Relaxed structures from a DFT study of interstitial Cl in amorphous Ga-Zn oxide (Ga:Zn = 1:1)

They can include metastable forms and reference structures, such as a clean host or a free molecule. Learned potentials proposed many of the starting structures, and made any amorphous part.

A periodic cell (ClGa36O90Zn36, charge -1), relaxed in r2SCAN:
163
Lattice="12.6629 0 0 0 12.6629 0 0 0 12.6629" pbc="T T T"
Ga 1.302 5.192 0.062
O 12.018 12.042 0.064
O 0.965 6.998 0.173
Ga 0.568 10.664 0.306
O 9.274 0.842 0.448
O 6.553 1.527 0.384
Ga 3.623 9.931 0.406
Zn 7.656 12.447 0.385
Zn 2.355 0.473 0.455
O 3.538 1.992 0.522
O 2.311 11.192 0.476
Ga 12.302 7.889 1.078
Ga 10.878 0.4 1.177
O 11.895 1.951 1.248
O 7.997 3.738 1.288
O 0.453 4.155 1.39
O 8.839 6.372 1.417
Ga 6.969 6.369 1.485
Ga 9.545 4.608 1.613
Ga 7.732 9.486 1.581
O 0.39 9.476 1.691
O 7.112 11.193 1.726
O 4.149 6.482 1.982
O 6.523 8.139 2.037
O 3.747 9.339 2.099
O 1.427 0.594 2.181
Zn 6.867 2.53 2.208
Ga 3.823 2.228 2.326
O 11.568 6.839 2.332
Ga 0.67 2.335 2.442
O 5.15 3.447 2.378
O 9.342 9.159 2.528
O 10.483 12.2 2.749
O 4.311 0.481 2.831
Ga 4.828 8.025 2.767
Zn 1.878 9.343 2.938
O 10.58 4.227 3.025
Zn 12.318 5.166 2.999
O 2.364 3.032 3.052
Ga 4.624 5.051 3.082
O 6.435 5.639 3.114
Zn 9.861 7.29 3.102
Zn 6.076 12.206 3.092
Ga 2.623 12.61 3.424
O 7.301 1.129 3.526
Ga 10.157 10.499 3.5
Zn 9.084 0.375 3.912
O 2.506 10.852 3.971
O 12.639 2.471 4.175
O 1.404 8.076 4.302
O 8.941 6.327 4.45
O 11.596 10.039 4.54
O 3.719 5.224 4.646
Ga 7.51 5.264 4.585
O 4.641 8.204 4.584
O 5.921 10.995 4.558
O 8.861 11.216 4.63
Zn 10.099 3.352 4.67
O 8.055 3.523 4.706
Zn 1.641 3.422 4.849
O 0.664 5.214 4.772
Zn 4.231 10.209 4.832
Zn 2.323 6.525 5.016
O 2.338 0.623 5.098
Ga 12.511 8.535 5.143
Ga 6.962 2.1 5.163
Zn 12.229 1.029 5.272
O 10.188 1.422 5.273
O 5.242 2.581 5.302
O 11.26 7.207 5.26
O 7.498 8.585 5.46
Ga 7.43 10.438 5.495
Ga 5.967 7.65 5.794
Zn 1.8 11.468 5.771
Zn 3.844 1.41 5.952
Ga 11.982 5.67 5.983
O 6.445 5.853 5.992
Zn 9.225 7.449 5.973
Zn 4.454 4.226 6.152
O 10.796 4.287 6.264
O 0.116 12.191 6.304
O 2.671 3.106 6.448
Zn 11.39 10.761 6.412
O 7.606 0.93 6.461
O 3.262 10.438 6.545
Ga 9.43 0.868 6.901
O 2.575 6.979 6.934
O 0.125 9.168 6.921
O 4.639 0.164 7.175
Cl 9.72 9.269 7.218
O 7.133 10.943 7.255
O 10.194 11.955 7.31
O 5.329 8.18 7.44
Zn 3.309 8.673 7.374
Ga 9.787 4.676 7.748
O 12.241 6.176 7.746
Ga 6.396 12.609 7.677
O 8.251 3.721 7.795
Zn 6.844 5.02 7.835
O 9.226 6.438 7.763
O 5.091 4.186 7.937
Zn 0.549 0.128 8.111
O 0.276 2.103 8.112
Ga 1.856 3.014 8.071
Ga 3.749 11.368 8.123
Ga 12.487 7.946 8.252
Zn 6.586 9.495 8.506
Ga 2.331 6.285 8.586
O 9.718 1.439 8.676
O 2.377 12.447 8.754
Zn 5.157 2.577 8.944
O 1.613 4.628 8.884
Zn 5.271 6.854 8.927
O 6.528 1.22 9.068
O 3.128 9.693 9.061
O 5.388 11.209 9.094
Zn 11.372 2.314 9.248
Zn 8.076 2.363 9.192
Ga 9.427 7.537 9.23
Zn 10.278 11.93 9.197
O 3.132 2.515 9.381
O 10.71 4.311 9.397
O 1.099 7.358 9.514
Zn 12.54 5.165 9.574
O 6.847 5.951 9.604
O 11.167 8.216 9.556
O 12.13 12.324 9.599
O 8.117 8.737 9.656
O 3.715 6.177 9.761
Ga 2.813 0.864 10.147
O 5.656 8.45 10.082
Zn 3.432 4.336 10.462
Ga 4.144 9.277 10.484
O 10.127 10.748 10.689
Ga 5.641 11.887 10.773
O 5.197 3.388 10.936
O 8.218 3.504 10.887
Ga 9.658 4.684 10.916
O 9.301 6.48 10.862
O 4.444 0.601 11.023
Zn 7.061 7.539 11.042
Ga 11.36 9.446 10.959
Zn 8.334 10.162 11.024
Zn 6.562 4.724 11.056
Ga 12.418 0.41 11.202
O 11.505 2.008 11.185
O 7.365 11.798 11.247
Zn 1.488 8.054 11.256
O 1.522 0.86 11.419
O 0.202 4.487 11.403
O 0.473 9.758 11.352
O 4.733 10.557 11.761
O 3.337 8.364 11.973
Ga 5.036 2.011 12.143
O 3.033 5.01 12.248
Zn 8.382 2.425 12.513
Ga 11.938 3.269 12.53
O 6.203 6.204 12.455
O 11.038 8.476 12.522
O 8.012 8.852 12.495
O 10.363 4.298 12.603
Zn 4.135 6.526 12.628
Zn 9.446 7.481 12.574

A periodic cell (ClGa36O90Zn36, charge -1), relaxed in HSE06:
163
Lattice="12.6629 0 0 0 12.6629 0 0 0 12.6629" pbc="T T T"
Ga 1.296 5.192 0.062
O 12.026 12.043 0.065
O 0.96 6.995 0.173
Ga 0.564 10.659 0.303
Zn 2.366 0.465 0.449
O 9.287 0.825 0.423
O 6.555 1.53 0.376
Ga 3.607 9.919 0.4
Zn 7.655 12.448 0.377
O 3.553 1.985 0.512
O 2.304 11.181 0.472
Ga 12.303 7.887 1.077
Ga 10.879 0.397 1.173
O 11.899 1.945 1.248
O 8.02 3.71 1.298
O 0.45 4.151 1.385
O 8.834 6.361 1.414
Ga 6.968 6.384 1.487
Ga 9.547 4.604 1.614
Ga 7.735 9.491 1.581
O 0.392 9.471 1.682
O 7.117 11.195 1.724
O 4.168 6.487 1.989
O 6.528 8.146 2.043
O 3.74 9.321 2.085
O 1.444 0.593 2.173
Zn 6.852 2.533 2.201
Ga 3.816 2.232 2.313
O 11.57 6.843 2.331
Ga 0.672 2.32 2.442
O 5.139 3.45 2.386
O 9.34 9.17 2.527
O 10.479 12.198 2.741
O 4.314 0.489 2.815
Ga 4.833 8.034 2.768
Zn 1.874 9.342 2.945
O 2.359 3.026 3.039
O 10.573 4.232 3.031
Zn 12.312 5.164 2.993
Ga 4.633 5.057 3.086
O 6.445 5.631 3.104
Zn 9.858 7.294 3.091
Zn 6.082 12.209 3.095
Ga 2.637 12.61 3.413
O 7.305 1.14 3.529
Ga 10.154 10.503 3.502
Zn 9.084 0.373 3.914
O 2.522 10.855 3.96
O 12.651 2.449 4.169
O 1.394 8.078 4.309
O 8.933 6.35 4.447
O 11.587 10.032 4.541
O 3.726 5.232 4.643
Ga 7.511 5.281 4.584
O 4.666 8.22 4.58
O 5.928 11.012 4.57
O 8.861 11.217 4.628
Zn 10.076 3.369 4.683
O 8.044 3.54 4.722
Zn 1.636 3.409 4.841
O 0.657 5.208 4.778
Zn 4.241 10.216 4.841
Zn 2.305 6.513 5.027
O 2.359 0.618 5.082
Ga 12.504 8.534 5.148
Ga 6.967 2.106 5.163
Zn 12.202 1.023 5.273
O 10.181 1.426 5.278
O 5.248 2.572 5.304
O 11.262 7.206 5.27
O 7.499 8.605 5.485
Ga 7.434 10.453 5.506
Ga 5.975 7.662 5.8
Zn 1.813 11.479 5.756
Zn 3.853 1.4 5.953
Ga 11.979 5.67 5.986
O 6.458 5.874 5.99
Zn 9.228 7.457 5.981
Zn 4.444 4.206 6.146
O 10.791 4.296 6.271
O 0.127 12.192 6.304
O 2.662 3.096 6.448
Zn 11.399 10.757 6.418
O 7.61 0.939 6.459
O 3.263 10.444 6.548
Ga 9.428 0.859 6.901
O 2.563 6.987 6.938
O 0.109 9.159 6.925
O 4.641 0.163 7.188
Cl 9.718 9.273 7.239
O 7.132 10.961 7.261
O 10.198 11.953 7.307
O 5.326 8.183 7.441
Zn 3.309 8.678 7.376
O 12.243 6.176 7.742
Ga 6.397 12.621 7.675
O 8.263 3.733 7.808
Ga 9.794 4.685 7.758
Zn 6.845 5.014 7.829
O 9.239 6.442 7.772
O 5.099 4.179 7.925
Zn 0.552 0.127 8.116
O 0.282 2.099 8.118
Ga 1.855 3.012 8.071
Ga 3.749 11.366 8.126
Ga 12.473 7.94 8.253
Zn 6.58 9.497 8.503
Ga 2.31 6.282 8.579
O 9.723 1.436 8.668
O 2.384 12.447 8.756
Zn 5.153 2.581 8.947
O 1.601 4.625 8.868
Zn 5.259 6.859 8.936
O 6.535 1.23 9.054
O 3.124 9.693 9.063
O 5.377 11.199 9.1
Zn 8.088 2.365 9.188
Ga 9.421 7.538 9.235
Zn 10.286 11.935 9.198
Zn 11.375 2.304 9.254
O 3.126 2.515 9.382
O 10.71 4.312 9.403
O 1.086 7.352 9.51
Zn 12.539 5.166 9.579
O 6.833 5.952 9.601
O 11.16 8.211 9.559
O 12.127 12.343 9.607
O 3.698 6.169 9.739
O 8.11 8.733 9.658
Ga 2.819 0.864 10.142
O 5.646 8.452 10.088
Zn 3.435 4.342 10.465
Ga 4.139 9.284 10.482
O 10.129 10.732 10.68
Ga 5.632 11.872 10.774
O 5.197 3.391 10.938
O 8.227 3.506 10.891
Ga 9.662 4.682 10.919
O 9.296 6.474 10.862
O 4.455 0.603 11.008
Zn 7.053 7.537 11.035
Ga 11.355 9.435 10.96
Zn 8.338 10.156 11.027
Zn 6.571 4.724 11.054
Ga 12.43 0.415 11.209
O 11.528 2.013 11.192
Zn 1.48 8.051 11.253
O 7.348 11.781 11.251
O 1.534 0.843 11.414
O 0.199 4.492 11.411
O 0.461 9.753 11.356
O 4.712 10.559 11.761
O 3.33 8.367 11.962
Ga 5.043 2.007 12.132
O 3.024 5.018 12.249
Zn 8.391 2.419 12.517
Ga 11.941 3.272 12.537
O 6.208 6.204 12.462
O 11.04 8.463 12.52
O 8.015 8.849 12.502
O 10.365 4.296 12.604
Zn 4.135 6.521 12.643
Zn 9.444 7.477 12.573
